Relaxed crystal structures

AgGaP2S6 (C2), relaxed in optB86b-vdW:
{"group": "C2", "cell": {"a": 6.059, "b": 10.503, "c": 6.765, "beta": 106.91}, "sites": [["Ag", "2a", 0, 0, 0], ["Ga", "2a", 0, 0.6652, 0], ["P", "4c", 0.056, 0.333, 0.1727], ["S", "4c", 0.2206, 0.5037, 0.2577], ["S", "4c", 0.2307, 0.678, 0.7458], ["S", "4c", 0.2441, 0.3168, 0.7464]]}

GaAlP2 (P-4m2), relaxed in optB86b-vdW:
{"group": "P-4m2", "cell": {"a": 3.878, "c": 5.478}, "sites": [["Al", "1a", 0, 0, 0], ["Ga", "1c", 0.5, 0.5, 0.5], ["P", "2g", 0, 0.5, 0.249]]}

GaP (F-43m), relaxed in optB86b-vdW:
{"group": "F-43m", "cell": {"a": 5.478}, "sites": [["Ga", "4a", 0, 0, 0], ["P", "4c", 0.25, 0.25, 0.25]]}

GaAlPSe (P-3m1), relaxed in optB86b-vdW:
{"group": "P-3m1", "cell": {"a": 3.836, "c": 14.329}, "sites": [["Ga", "2c", 0, 0, 0.0858], ["P", "2d", "1/3", "2/3", 0.1477], ["Al", "2d", "1/3", "2/3", 0.3084], ["Se", "2d", "2/3", "1/3", 0.3853]]}

GaAlPSe (R-3m), relaxed in optB86b-vdW:
{"group": "R-3m", "cell": {"a": 3.822, "c": 43.269}, "sites": [["Ga", "6c", 0, 0, 0.0284], ["P", "6c", 0, 0, 0.7159], ["Al", "6c", 0, 0, 0.7693], ["Se", "6c", 0, 0, 0.1285]]}

GaAlPS (P-3m1), relaxed in optB86b-vdW:
{"group": "P-3m1", "cell": {"a": 3.752, "c": 13.925}, "sites": [["Ga", "2c", 0, 0, 0.0882], ["P", "2d", "1/3", "2/3", 0.1544], ["Al", "2d", "1/3", "2/3", 0.3195], ["S", "2d", "2/3", "1/3", 0.3869]]}

GaAlPSe (R3m), relaxed in optB86b-vdW:
{"group": "R3m", "cell": {"a": 3.831, "c": 42.966}, "sites": [["Ga", "3a", 0, 0, 0.0287], ["Ga", "3a", 0, 0, 0.9714], ["P", "3a", 0, 0, 0.3827], ["P", "3a", 0, 0, 0.284], ["Al", "3a", 0, 0, 0.4362], ["Al", "3a", 0, 0, 0.2305], ["Se", "3a", 0, 0, 0.7953], ["Se", "3a", 0, 0, 0.5381]]}

Ga2PTe (R3m), relaxed in r2SCAN+rVV10:
{"group": "R3m", "cell": {"a": 3.958, "c": 44.586}, "sites": [["Ga", "3a", 0, 0, 0.0275], ["Ga", "3a", 0, 0, 0.9723], ["P", "3a", 0, 0, 0.379], ["P", "3a", 0, 0, 0.2875], ["Ga", "3a", 0, 0, 0.4304], ["Ga", "3a", 0, 0, 0.2361], ["Te", "3a", 0, 0, 0.7929], ["Te", "3a", 0, 0, 0.5403]]}

GaAl3P2Se2 (R3m), relaxed in optB86b-vdW:
{"group": "R3m", "cell": {"a": 3.83, "c": 43.163}, "sites": [["Al", "3a", 0, 0, 0.029], ["Ga", "3a", 0, 0, 0.9707], ["P", "3a", 0, 0, 0.383], ["P", "3a", 0, 0, 0.2832], ["Al", "3a", 0, 0, 0.4363], ["Al", "3a", 0, 0, 0.23], ["Se", "3a", 0, 0, 0.7952], ["Se", "3a", 0, 0, 0.5376]]}

GaAlPS (R3m), relaxed in r2SCAN+rVV10:
{"group": "R3m", "cell": {"a": 3.725, "c": 41.713}, "sites": [["Ga", "3a", 0, 0, 0.0292], ["Ga", "3a", 0, 0, 0.9707], ["P", "3a", 0, 0, 0.3845], ["P", "3a", 0, 0, 0.2821], ["Al", "3a", 0, 0, 0.4392], ["Al", "3a", 0, 0, 0.2273], ["S", "3a", 0, 0, 0.7948], ["S", "3a", 0, 0, 0.5384]]}

Ga2AsP (R3m), relaxed in optB86b-vdW:
{"group": "R3m", "cell": {"a": 3.951, "c": 19.37}, "sites": [["Ga", "3a", 0, 0, 0], ["P", "3a", 0, 0, 0.1226], ["Ga", "3a", 0, 0, 0.4952], ["As", "3a", 0, 0, 0.6224]]}
